Relaxed point defects in Ac2SnTe (I41/amd)

Each is one defect in a periodic cell, named by the atoms that it adds and removes. Nearby atoms may have rearranged, and its site needn't be the most stable one. Unless it was free, the lattice is the bulk crystal's, which may come from another functional.

One Sn vacancy (Ac24Sn11Te12), relaxed in r2SCAN+rVV10:
47
Lattice="-10.1314 3.3771 -6.8118 -3.3771 10.1314 6.8118 6.7543 27.0172 13.6236" pbc="T T T"
Ac -10.13 4.994 -5.186
Ac -3.382 1.688 -1.779
Ac -10.134 8.445 -1.754
Sn -6.792 8.442 -1.73
Te -10.135 11.801 -1.73
Ac -6.762 8.45 1.628
Ac -6.754 15.19 1.63
Te -3.369 8.428 1.703
Sn -6.753 11.819 1.702
Te -10.145 15.213 1.7
Sn -6.767 18.578 1.704
Ac -3.383 11.826 1.779
Ac 0.005 11.825 5.039
Ac -6.758 18.576 5.035
Ac -6.758 25.33 5.043
Sn -3.376 11.854 5.134
Te -6.732 15.199 5.136
Te -0.018 15.198 5.124
Sn -3.382 18.541 5.13
Te -6.753 21.952 5.113
Ac -3.376 15.197 5.166
Ac -3.38 21.947 5.181
Ac -10.13 21.958 5.182
Ac -3.379 18.647 8.435
Ac 3.375 18.574 8.439
Ac -3.375 25.329 8.44
Te -0.019 18.557 8.509
Sn -3.379 21.935 8.514
Te -0.003 25.326 8.474
Sn -3.38 28.722 8.513
Ac 0.072 15.195 8.587
Ac 0.001 21.953 8.589
Te -6.749 25.33 8.553
Ac -6.757 28.699 8.587
Ac -3.371 28.704 11.847
Sn 0.005 21.954 11.92
Te 3.376 25.328 11.921
Sn -0.002 28.704 11.917
Te -3.377 32.103 11.899
Sn -6.724 35.459 11.906
Ac 0.004 25.331 11.985
Ac -0.002 32.075 11.99
Te 3.393 28.718 15.331
Sn 0.013 32.082 15.329
Ac 3.302 32.082 15.407
Ac -3.373 38.836 15.398
Ac 3.375 35.466 18.804
